Relaxed structures: amorphous SiO2/HfO2 with an oxide layer of 75% Sn and 25% Tl

Each slab has the added oxide between SiO2 below and HfO2 above. Learned potentials melted, quenched and relaxed it. DFT then relaxed only its middle, for up to 12 steps.

A slab (Hf24O109Si24Sn6Tl2), relaxed in r2SCAN:
165
Lattice="10.5 0 0 0 10.5 0 0 0 29" pbc="T T F"
O 0.84 8.941 5.047
O 9.098 7.178 5.289
O 3.725 9.862 5.31
O 5.346 7.885 5.366
O 6.382 10.398 5.501
O 1.665 0.791 5.614
O 8.989 4.465 5.551
O 8.192 1.866 5.706
O 4.191 5.452 5.742
O 2.261 3.598 5.778
O 6.791 5.821 5.767
Si 9.937 8.491 5.826
Si 2.143 9.735 5.751
Si 5.168 9.394 5.934
O 8.937 9.77 5.915
Si 8.383 5.905 6.036
Si 7.77 0.373 6.214
Si 5.375 6.476 6.164
Si 1.586 2.216 6.376
Si 9.028 3.075 6.403
O 0.037 2.566 6.582
Si 2.922 4.879 6.57
O 1.899 6.135 6.809
O 2.336 8.826 7.112
O 10.449 7.977 7.28
Si 1.474 7.513 7.589
O 5.347 9.317 7.562
O 8.534 5.994 7.661
O 7.542 0.557 7.81
O 2.355 1.893 7.762
O 5.153 6.781 7.761
O 8.458 3.424 7.901
O 3.437 4.273 8.001
Si 5.214 8.133 8.677
Si 2.932 2.97 8.816
Si 8.52 4.809 8.771
O 1.659 7.234 9.156
Si 7.451 0.332 9.406
O 6.557 7.874 9.534
O 9.89 4.803 9.618
O 1.721 3.656 9.682
O 4 8.385 9.693
O 7.326 5.018 9.831
O 3.873 2.285 9.932
O 5.956 10.391 9.935
O 7.611 1.808 10.079
O 8.545 9.841 10.125
Si 0.632 4.441 10.551
Si 1.325 7.34 10.73
O 0.065 8.309 10.895
O 1.554 1.197 10.974
Sn 6.765 6.512 10.954
Si 3.131 1.634 11.227
O 1.091 5.825 11.247
Si 4.109 7.826 11.223
O 4.811 6.373 11.302
Si 9.114 8.87 11.316
Si 5.468 10.319 11.48
O 3.992 0.401 11.711
Si 7.428 1.98 11.666
O 8.19 7.611 11.747
O 2.559 7.87 11.672
O 0.269 3.477 11.823
O 6.879 3.439 12.024
O 5.208 8.793 12.018
Si 1.125 2.176 12.245
O 6.522 0.744 12.289
O 8.86 1.786 12.343
O 2.704 2.596 12.503
O 9.368 9.731 12.691
Si 9.484 0.702 13.336
O 6.591 5.683 13.288
O 0.516 1.281 13.453
Si 6.539 4.007 13.515
O 5.091 3.41 13.817
Tl 10.019 5.37 14.225
O 7.7 3.587 14.54
O 8.772 0.75 14.772
Sn 5.793 6.732 14.845
O 3.938 7.384 14.906
O 2.597 4.689 15.101
Tl 2.534 9.974 15.193
O 6.837 8.313 15.258
Sn 4.05 3.462 15.463
O 3.764 1.503 15.74
O 5.556 5.083 15.941
Sn 8.231 2.489 16.122
Hf 7.968 9.782 16.056
O 6.605 1.138 16.177
O 9.899 3.65 16.163
Sn 2.744 6.392 16.187
O 0.686 6.399 16.305
O 9.598 8.806 16.422
Sn 4.973 1.16 17.345
O 8.996 0.981 17.379
O 4.554 3.266 17.5
Hf 0.478 4.572 17.611
O 2.361 7.789 17.638
O 4.316 9.749 17.607
O 7.274 3.408 17.683
O 1.654 2.788 17.817
O 2.492 5.164 17.789
O 4.542 6.594 17.796
Hf 0.312 8.043 17.799
O 7.035 9.613 17.815
O 7.031 6.641 17.962
O 1.182 10.092 17.971
Hf 5.811 4.909 18.114
Hf 0.311 1.4 18.448
Hf 5.552 8.253 18.351
O 9.991 6.16 18.546
O 9.883 3.365 18.842
O 3.957 1.287 19.086
O 9.346 8.513 19.214
Hf 3.027 3.232 19.306
Hf 2.799 9.883 19.305
Hf 2.969 6.507 19.393
Hf 8.114 2.848 19.494
Hf 8.311 6.71 19.478
Hf 8.137 10.132 19.488
O 4.394 4.772 19.617
O 6.838 1.248 19.811
O 7.192 4.774 19.829
O 4.152 8.289 19.761
O 9.423 1.114 19.906
O 1.564 8.16 19.887
O 1.66 1.204 19.952
O 1.687 4.752 19.951
O 6.89 8.293 19.957
O 2.804 2.994 21.559
O 8.052 3.005 21.551
O 2.805 6.5 21.558
O 8.055 6.491 21.551
O 2.802 9.996 21.559
O 8.05 9.993 21.55
O 0.278 2.998 21.745
O 5.526 2.998 21.746
O 5.529 6.497 21.744
O 0.275 9.998 21.745
O 5.524 9.998 21.747
O 0.281 6.499 21.75
Hf 1.395 1.248 22.041
Hf 6.641 1.248 22.034
Hf 1.398 4.748 22.042
Hf 6.649 4.748 22.037
Hf 1.397 8.249 22.043
Hf 6.644 8.248 22.033
Hf 4.063 2.996 23.141
Hf 9.31 2.997 23.135
Hf 4.066 6.496 23.139
Hf 9.31 6.495 23.137
Hf 4.06 9.996 23.142
Hf 9.308 9.996 23.134
O 2.769 1.246 23.513
O 8.018 1.249 23.499
O 2.774 4.749 23.511
O 8.021 4.749 23.512
O 2.772 8.249 23.515
O 8.02 8.245 23.503
O 5.211 1.247 23.566
O 10.459 1.247 23.563
O 5.216 4.747 23.564
O 10.463 4.746 23.565
O 5.214 8.246 23.563
O 10.46 8.249 23.567

A slab (Hf24O109Si24Sn6Tl2), relaxed in r2SCAN:
165
Lattice="10.5 0 0 0 10.5 0 0 0 29" pbc="T T F"
O 9.739 0.756 5.027
O 1.187 9.284 5.157
O 8.251 6.157 5.438
O 9.006 8.667 5.355
O 8.738 3.546 5.454
Si 10.173 9.781 5.613
O 2.245 6.961 5.814
O 3.973 8.956 5.756
O 6.047 0.08 5.872
Si 9.345 2.083 5.937
O 5.645 2.652 5.963
O 3.972 4.904 5.963
O 6.487 8.022 6.025
Si 2.411 8.58 6.028
Si 8.047 7.609 6.152
Si 8.325 4.835 6.375
Si 5.438 9.182 6.431
O 3.032 2.526 6.481
O 0.265 2.458 6.604
Si 4.377 3.445 6.595
Si 6.451 1.424 6.675
Si 2.793 5.747 6.742
O 8.058 1.578 6.798
Si 1.647 2.975 7.236
O 1.712 4.614 7.214
O 6.914 4.845 7.222
O 10.213 9.863 7.234
O 9.506 5.06 7.488
O 2.159 9.079 7.564
O 8.411 7.379 7.761
O 3.34 6.514 8.054
O 5.422 9.258 8.074
O 5.941 1.275 8.208
O 4.755 3.789 8.155
O 0.404 7.352 8.157
Si 0.667 8.96 8.178
Si 9.608 6.411 8.386
Si 6.05 4.673 8.603
O 1.731 2.239 8.665
Si 5.228 0.091 9.059
O 5.581 6.056 9.259
Si 4.059 6.577 9.539
O 3.772 0.682 9.63
O 6.862 3.783 9.704
O 0.661 9.419 9.654
O 9.323 6.059 9.903
Si 2.46 1.668 10.002
O 6.217 10.246 10.349
O 3.217 5.486 10.372
O 9.061 0.296 10.497
O 4.194 7.934 10.456
Si 0.105 10.343 10.816
O 1.268 0.978 10.902
O 2.897 2.953 10.909
O 0.774 4.65 10.963
Si 7.572 0.258 11.193
Si 7.322 3.431 11.225
Si 9.781 5.243 11.233
Si 2.356 4.482 11.281
O 8.849 3.92 11.415
O 7.243 1.813 11.533
O 0.031 9.283 12.005
O 6.675 7.183 12.148
Sn 5.233 8.575 12.067
O 6.326 4.106 12.305
O 9.573 6.278 12.438
O 7.585 9.664 12.398
O 2.642 4.798 12.815
Sn 8.357 7.693 13.119
O 4.62 10.115 13.239
Tl 4.429 2.309 13.369
O 1.645 7.584 13.423
Si 0.65 8.821 13.449
O 4.555 7.669 13.723
Sn 6.519 5.216 13.942
O 1.453 10.195 13.855
Hf 3.074 6.249 14.135
O 9.735 8.588 14.244
Tl 8.086 0.615 14.53
O 1.753 2.273 14.638
O 4.708 5.156 14.599
O 7.689 6.583 14.636
Si 1.474 0.712 15.09
O 7.252 3.701 15.116
Sn 4.32 9.337 15.084
O 9.845 4.004 15.635
O 2.307 5.246 15.723
O 5.947 10.347 15.739
O 2.883 0.226 15.853
O 0.046 0.649 15.853
O 3.211 7.723 15.854
Sn 1.243 3.609 16.031
Si 8.392 3.596 16.224
O 8.377 2.198 17.103
O 1.486 2.177 17.449
Hf 3.072 6.372 17.413
O 8.124 4.634 17.543
O 4.633 1.927 17.631
O 1.035 7.219 17.63
O 4.963 7.289 17.61
Hf 6.233 0.566 17.732
O 8.191 10.143 17.698
Hf 9.962 0.696 17.822
O 1.007 4.686 17.807
O 4.656 4.84 17.777
O 8.184 7.176 17.76
O 4.556 9.878 17.767
O 1.189 10.086 17.922
Hf 2.977 0.685 18.04
Hf 6.434 6.064 18.143
Hf 9.928 6.121 18.156
O 6.578 2.152 19.148
O 10.006 2.247 19.207
Hf 8.195 3.295 19.248
Hf 4.648 3.363 19.15
O 2.959 7.42 19.197
Hf 1.2 8.574 19.229
Hf 8.184 8.676 19.215
Sn 1.316 3.338 19.302
Hf 4.694 8.534 19.263
O 2.947 2.097 19.535
O 6.463 7.412 19.622
O 9.931 7.487 19.578
O 6.396 9.956 19.553
O 9.864 9.987 19.643
O 2.92 4.621 19.704
O 6.494 4.672 19.663
O 9.752 4.796 19.703
O 2.958 9.899 19.723
O 1.151 3.55 21.34
O 8.164 3.548 21.346
O 4.676 3.55 21.343
O 1.166 8.8 21.338
O 4.686 8.802 21.335
O 8.176 8.799 21.341
O 1.167 0.828 21.531
O 4.671 0.829 21.529
O 8.17 0.829 21.538
O 1.168 6.076 21.538
O 4.674 6.077 21.539
O 8.17 6.079 21.544
Hf 2.919 4.97 21.823
Hf 6.422 4.964 21.832
Hf 9.916 4.963 21.829
Hf 2.92 10.219 21.816
Hf 6.422 10.215 21.819
Hf 9.918 10.214 21.822
Hf 1.163 2.301 22.923
Hf 4.668 2.3 22.924
Hf 8.166 2.301 22.931
Hf 1.172 7.553 22.924
Hf 4.677 7.555 22.923
Hf 8.174 7.555 22.93
O 2.917 1.16 23.341
O 6.413 1.155 23.347
O 9.919 1.155 23.349
O 2.91 3.6 23.29
O 6.416 3.597 23.308
O 9.909 3.598 23.307
O 2.923 6.413 23.347
O 2.927 8.853 23.287
O 6.427 8.851 23.299
O 9.923 8.85 23.301
O 6.421 6.409 23.355
O 9.925 6.407 23.353

A slab (Hf24O109Si24Sn6Tl2), relaxed in r2SCAN:
165
Lattice="10.5 0 0 0 10.5 0 0 0 29" pbc="T T F"
O 0.157 7.94 5.134
O 8.508 2.124 5.166
O 2.84 7.321 5.216
O 8 7.351 5.177
O 0.565 1.267 5.321
O 2.162 9.77 5.33
O 5.884 2.443 5.406
O 5.411 6.386 5.381
O 3.276 1.653 5.537
O 7.429 4.682 5.534
O 9.048 9.944 5.532
Si 1.643 8.293 5.713
Si 9.534 1 5.799
Si 7.337 3.072 5.84
Si 9.2 8.319 5.783
Si 1.981 0.748 5.946
Si 6.974 6.236 5.853
Si 3.934 6.487 6.075
O 3.195 5.057 6.301
Si 4.66 1.943 6.355
O 4.979 0.571 7.171
O 1.437 8.235 7.31
O 9.583 1.3 7.403
O 7.467 2.858 7.448
O 4.41 3.12 7.445
O 9.196 7.953 7.386
O 7.012 6.582 7.454
O 4.149 7.168 7.517
O 1.915 0.639 7.591
Si 3.121 4.091 7.588
O 1.792 3.168 7.72
O 7.395 0.229 8.018
Si 8.22 1.629 8.206
Si 5.835 0.018 8.424
Si 8.152 7.243 8.414
Si 1.863 1.843 8.683
O 5.414 9.002 8.758
O 3.141 4.973 8.925
Si 1.441 8.312 8.896
Si 4.345 7.822 8.959
O 8.768 6.044 9.341
O 2.964 8.528 9.428
O 0.913 6.899 9.506
O 7.722 8.353 9.506
O 0.52 9.44 9.615
O 5.651 0.934 9.729
O 0.635 1.809 9.726
O 3.169 1.938 9.658
O 8.377 2.035 9.743
O 4.712 6.646 10.059
Si 3.691 5.39 10.378
Si 8.731 5.731 10.943
O 4.223 4.003 11.053
Si 1.057 6.631 11.108
Si 7.795 8.483 11.122
Si 3.471 2.548 11.152
Si 8.371 2.713 11.205
O 8.041 4.294 11.153
Si 0.215 9.425 11.225
O 2.476 5.913 11.316
Si 0.693 1.832 11.357
O 9.119 9.345 11.489
Sn 5.947 0.644 11.611
O 10.272 5.707 11.559
O 7.898 6.944 11.662
O 6.516 9.275 11.731
O 1.99 2.679 11.831
O 0.926 8.089 11.837
O 0.778 0.292 11.874
O 9.838 2.54 11.852
O 4.29 1.521 12.107
O 7.313 1.929 12.148
O 8.471 5.31 14.046
O 1.767 5.976 14.027
O 4.619 6.771 14.025
O 0.496 3.134 14.307
Hf 10.469 5.066 14.388
O 5.723 4.168 14.516
Tl 4.972 9.498 14.521
Sn 6.609 6.042 14.561
Si 3.106 6.675 14.695
O 7.284 7.903 14.811
Tl 7.917 2.694 14.907
O 2.661 8.236 14.965
O 10.039 10.011 15.308
Sn 1.605 2.254 15.611
O 2.358 0.411 15.757
O 6.953 0.032 16.019
O 3.381 5.831 16.105
Hf 8.411 9.041 16.067
Sn 1.226 9.19 16.051
O 10.403 5.083 16.24
O 3.37 2.791 16.297
Sn 4.79 4.197 16.308
O 6.346 5.617 16.529
O 10.189 7.811 16.486
O 1.01 2.259 17.48
O 5.687 2.763 17.545
O 2.024 8.137 17.643
O 4.74 0.135 17.838
Hf 6.717 0.913 17.795
Sn 10.241 6.299 17.843
O 7.952 7.817 17.752
O 8.67 10.256 17.845
O 8.385 2.295 17.868
O 1.165 10.364 17.964
Hf 2.963 1.032 18.094
O 4.968 7.638 18.075
Hf 3.076 6.488 18.17
O 4.409 4.929 18.291
Hf 10.07 1.166 18.448
Hf 6.635 6.362 18.396
O 8.658 5.322 18.524
O 1.412 5.581 18.554
Hf 4.861 9.089 19.438
O 6.66 10.099 19.395
Hf 5.048 3.427 19.483
Hf 8.278 3.573 19.479
Hf 1.352 8.974 19.507
Hf 8.412 8.956 19.477
O 3.374 2.285 19.594
O 10.148 7.596 19.588
O 3.058 10.131 19.628
O 6.572 4.803 19.704
O 6.664 2.234 19.904
O 9.944 2.443 19.946
O 3.099 7.555 19.948
O 10.121 10.15 19.905
O 6.701 7.642 20.006
O 1.382 3.491 21.592
O 4.88 3.498 21.589
O 8.381 3.492 21.587
O 1.383 8.739 21.591
O 4.881 8.747 21.587
O 8.378 8.743 21.588
O 1.38 0.962 21.783
O 4.88 0.97 21.781
O 8.381 0.965 21.783
O 1.38 6.212 21.785
O 4.88 6.22 21.788
O 8.381 6.215 21.778
Hf 3.13 2.083 22.073
Hf 6.631 2.083 22.07
Hf 10.132 2.079 22.073
Hf 3.129 7.332 22.075
Hf 6.631 7.333 22.071
Hf 10.131 7.328 22.07
Hf 1.38 4.743 23.176
Hf 4.88 4.746 23.176
Hf 8.38 4.745 23.17
Hf 1.38 9.993 23.175
Hf 4.88 9.997 23.171
Hf 8.379 9.994 23.173
O 10.13 3.449 23.544
O 3.131 3.45 23.547
O 6.631 3.451 23.544
O 3.132 8.7 23.548
O 6.631 8.701 23.546
O 10.129 8.699 23.541
O 3.13 0.642 23.599
O 6.629 0.644 23.596
O 10.13 0.64 23.602
O 3.128 5.892 23.603
O 6.633 5.893 23.598
O 10.128 5.891 23.599

A slab (Hf24O109Si24Sn6Tl2), relaxed in r2SCAN:
165
Lattice="10.5 0 0 0 10.5 0 0 0 30" pbc="T T F"
O 2.934 7.616 5.472
O 2.021 5.082 5.625
O 2.283 10.496 5.84
O 10.009 3.853 5.99
O 4.697 5.555 6.03
O 1.854 2.555 6.245
O 7.084 4.106 6.246
Si 3.159 6.142 6.155
Si 1.091 3.98 6.423
Si 2.674 8.983 6.354
O 6.705 0.15 6.604
Si 2.622 1.268 6.824
O 4.266 1.364 6.811
Si 8.585 3.684 6.837
O 9.384 10.019 6.8
Si 6.032 5.204 6.92
O 4.204 9.258 6.931
Si 5.177 0.056 7.21
O 8.49 2.088 7.181
O 6.965 6.523 7.173
O 1.292 8.655 7.185
Si 8.154 0.487 7.331
O 9.471 7.399 7.403
Si 10.236 8.835 7.596
O 2.877 6.383 7.743
O 1.141 4.42 7.99
O 8.774 4.814 8.017
Si 8.352 6.4 8.036
O 2.164 1.002 8.383
O 5.543 4.683 8.393
Si 2.068 5.465 8.806
O 5.476 10.496 8.773
O 8.065 0.122 8.909
O 10.206 9.215 9.177
O 7.979 6.859 9.525
O 3.203 4.681 9.659
Si 4.782 5.022 9.747
O 1.078 6.317 9.742
Si 2.315 0.992 10.011
Si 9.076 10.026 10.028
O 5.015 6.59 10.115
Si 5.096 0.202 10.309
O 3.874 1.268 10.348
O 1.356 2.139 10.595
O 9.527 3.505 10.724
O 4.648 9.199 10.735
O 2.029 10.117 10.849
O 9.649 0.753 10.89
O 5.394 4.065 10.896
Si 8.353 7.293 11.034
Si 4.262 7.662 11.037
O 8.415 8.938 11.045
Si 10.332 2.202 11.195
O 2.731 7.344 11.193
Si 1.049 6.838 11.314
O 6.17 0.815 11.401
O 9.777 6.564 11.37
O 7.288 6.746 12.088
O 0.735 8.249 12.158
Si 1.734 9.505 12.341
Si 4.949 3.932 12.425
O 1.245 5.52 12.358
Sn 9.452 4.594 12.473
O 4.911 7.602 12.594
O 10.435 2.499 12.81
O 3.799 5 12.777
O 4.637 2.405 12.862
Si 5.757 1.195 12.954
O 0.919 0.081 13.212
O 6.232 4.44 13.346
O 3.005 9.119 13.331
Si 2.331 5.094 13.518
O 5.291 10.266 13.525
Si 4.551 8.859 13.648
Sn 6.339 6.471 13.864
O 6.814 1.787 14.047
Sn 1.361 1.817 14.123
O 2.05 3.655 14.121
Tl 9.435 9.469 14.329
O 2.348 6.191 14.7
O 8.023 6.805 14.738
O 5.305 8.099 14.888
O 3.003 1.089 14.978
Sn 6.485 3.391 15.219
O 8.339 3.921 15.55
O 5.745 5.294 15.646
O 0.144 1.742 15.662
O 0.162 4.869 16.246
O 10.281 7.287 16.307
Hf 8.748 5.983 16.381
O 1.008 9.587 16.391
Sn 2.761 0.015 16.578
Hf 1.647 6.189 16.567
Hf 9.842 3.085 16.75
O 4.945 0.167 16.832
O 5.482 3.083 16.971
Tl 6.229 9.03 16.963
O 3.641 6.816 17.148
Sn 4.741 5.028 17.427
O 7.412 7.336 17.401
O 2.753 4.496 17.459
O 8.499 9.729 17.507
Hf 10.239 8.751 17.748
O 8.649 2.13 18.036
O 8.496 4.845 18.009
O 2.753 1.443 18.059
O 3.015 9.353 18.224
O 1.357 7.25 18.444
Hf 4.859 1.608 18.471
O 0.365 3.512 18.592
O 5.453 6.077 18.974
Hf 3.685 7.537 19.034
O 5.462 8.567 19.147
O 0.157 10.252 19.117
Hf 8.493 0.442 19.175
O 6.511 0.866 19.225
Hf 2.226 3.636 19.293
O 9.314 7.594 19.352
O 4.426 3.395 19.46
Hf 8.971 3.746 19.582
Hf 7.129 7.508 19.583
Hf 2.1 0.027 19.74
O 4.109 0.625 20.16
O 2.275 5.503 20.153
Hf 0.477 6.782 20.304
O 1.964 1.97 20.42
O 8.993 1.899 20.504
O 2.568 8.542 20.487
O 7.553 9.377 20.461
O 7.43 4.535 20.617
O 9.903 5.214 20.684
Hf 5.74 10.495 21.309
Hf 5.603 4.013 21.364
O 4.637 5.814 21.526
O 7.214 7.034 21.63
O 6.341 2.115 21.697
O 5.15 8.587 21.99
O 1.623 10.396 21.988
O 1.258 3.751 22.114
O 1.477 7.011 22.128
O 9.634 10.37 22.112
Hf 2.835 1.759 22.25
Hf 8.44 1.616 22.403
O 3.883 3.577 22.403
Hf 2.777 5.372 22.428
Hf 8.473 5.439 22.368
O 9.52 7.229 22.366
Hf 3.066 8.796 22.437
O 9.129 3.535 22.607
O 4.061 0.22 22.675
O 7.133 0.032 22.771
Hf 8.136 8.739 22.773
O 6.564 4.952 23.148
Hf 5.691 6.816 23.227
O 3.696 6.962 23.488
Hf 0.442 10.469 23.701
Hf 0.266 3.584 23.808
Hf 0.38 7.122 23.827
O 1.654 1.801 23.913
O 9.649 1.619 24.095
O 1.646 5.226 24.136
O 9.67 5.41 24.148
O 1.735 8.847 24.067
O 6.966 7.942 24.178
O 9.707 8.879 24.252

A slab (Hf24O109Si24Sn6Tl2), relaxed in r2SCAN:
165
Lattice="10.5 0 0 0 10.5 0 0 0 30" pbc="T T F"
O 0.076 7.246 5.479
O 2.615 6.814 5.655
O 7.717 6.801 6.008
O 5.443 2.107 6.145
O 3.907 4.44 6.059
O 1.752 9.341 6.121
O 6.523 4.466 6.196
Si 1.427 7.761 6.23
O 3.986 0.092 6.305
O 5.176 6.732 6.297
Si 9.23 7.217 6.408
Si 3.738 6.014 6.487
O 6.92 10.473 6.491
Si 5.208 3.607 6.622
O 9.103 8.836 6.594
Si 5.449 0.635 6.825
Si 6.545 5.991 6.764
Si 2.524 10.424 7.052
O 1.488 1.186 7.278
Si 8.323 10.082 7.261
O 9.348 0.839 7.463
O 10.342 3.313 7.492
O 9.539 5.99 7.452
O 1.266 7.563 7.847
Si 0.108 1.765 7.973
O 3.376 6.123 8.072
O 5.057 3.62 8.239
Si 10.142 4.735 8.273
O 5.37 0.556 8.444
O 6.45 5.825 8.415
O 2.964 9.984 8.571
O 7.96 9.428 8.688
Si 2.001 6.512 8.843
O 1.083 5.178 8.883
O 8.944 4.388 9.269
Si 5.653 4.68 9.302
Si 4.172 0.146 9.45
O 0.288 1.766 9.568
Si 8.265 9.09 10.225
O 6.733 4.021 10.298
O 2.127 7.195 10.288
O 3.971 1.437 10.391
O 4.549 5.251 10.389
O 4.499 9.367 10.393
O 9.077 7.691 10.466
Si 8.364 3.974 10.736
O 9.053 10.333 10.843
Si 0.48 2.503 10.987
O 6.927 8.919 11.11
O 8.212 2.355 11.226
O 2.019 2.83 11.286
O 10.172 3.854 11.264
Si 5.415 8.8 11.564
O 8.34 5.36 11.721
Si 3.172 1.801 11.751
Si 9.173 6.726 11.775
Si 8.943 1.069 11.877
Si 4.442 5.77 11.917
Si 1.818 6.986 11.861
O 5.025 7.297 12.004
O 0.269 6.5 12.113
O 10.492 1.478 12.165
O 2.848 5.793 12.336
O 2.649 0.466 12.433
O 2.087 8.264 12.758
O 3.914 2.656 12.884
O 5.192 9.768 12.906
O 8.508 7.547 13.035
O 5.199 4.898 13.073
O 8.319 0.541 13.261
O 6.385 2.476 13.478
Tl 0.599 4.157 13.571
Si 5.084 3.4 13.69
Sn 3.102 9.617 13.753
Sn 6.53 0.594 14.005
Si 8.143 7.859 14.535
O 7.193 9.219 14.709
O 3.898 8.057 14.911
O 1.648 10.149 14.966
O 4.818 0.13 15.275
O 4.724 3.388 15.292
O 7.033 6.895 15.392
O 9.393 7.723 15.538
Sn 5.585 8.482 15.709
O 6.927 1.298 15.985
Tl 1.786 7.062 16.051
Sn 4.609 1.812 16.479
O 9.406 4.888 16.619
Hf 1.299 0.317 16.727
O 2.709 1.658 16.861
O 10.284 2.091 16.954
Hf 8.538 6.545 16.962
Sn 8.496 1.158 17.093
O 9.73 10.035 17.215
O 2.335 9.196 17.384
O 6.358 8.575 17.477
Sn 9.968 3.716 18.135
O 5.212 2.418 18.272
O 8.034 2.897 18.356
O 7.505 5.63 18.52
O 9.46 7.339 18.568
O 0.848 4.942 18.703
O 4.686 5.155 18.674
O 7.864 0.317 18.833
O 4.431 0.018 18.864
O 1.04 0.213 18.949
Hf 6.249 4.065 18.966
O 2.721 7.126 19.155
Hf 9.735 9.343 19.184
Hf 2.716 9.16 19.287
Hf 6.153 9.419 19.285
O 9.96 2.62 19.975
O 4.795 8.215 20.024
O 0.8 8.396 20.041
O 2.797 2.558 20.14
Hf 1.053 6.309 20.119
O 7.851 8.507 20.068
Hf 4.49 1.537 20.24
Hf 4.282 6.281 20.208
Hf 8.047 6.555 20.288
Hf 1.173 1.536 20.431
Hf 8.059 1.635 20.395
O 6.304 2.782 20.533
O 9.621 0.179 20.834
O 6.264 0.273 20.847
O 6.288 5.509 20.759
O 9.688 5.594 20.82
O 2.783 0.091 20.885
O 2.65 5.357 20.924
O 0.984 1.382 22.498
O 4.475 1.382 22.497
O 7.981 1.377 22.495
O 0.987 6.629 22.479
O 4.47 6.63 22.48
O 7.981 6.624 22.477
O 0.982 4.1 22.691
O 4.482 4.101 22.691
O 7.982 4.095 22.681
O 0.985 9.354 22.681
O 4.481 9.354 22.681
O 7.982 9.35 22.674
Hf 2.732 5.217 22.969
Hf 6.233 5.212 22.965
Hf 9.732 5.211 22.964
Hf 2.732 10.473 22.978
Hf 6.233 10.468 22.973
Hf 9.734 10.467 22.974
Hf 0.982 2.63 24.085
Hf 4.482 2.631 24.084
Hf 7.982 2.628 24.081
Hf 0.984 7.877 24.065
Hf 4.481 7.879 24.066
Hf 7.983 7.876 24.06
O 2.731 6.585 24.444
O 6.231 6.583 24.431
O 9.734 6.58 24.432
O 2.731 1.335 24.46
O 6.233 1.332 24.451
O 9.732 1.33 24.453
O 2.732 3.78 24.504
O 6.236 3.777 24.503
O 9.729 3.775 24.502
O 2.733 9.027 24.497
O 6.234 9.023 24.492
O 9.731 9.02 24.49
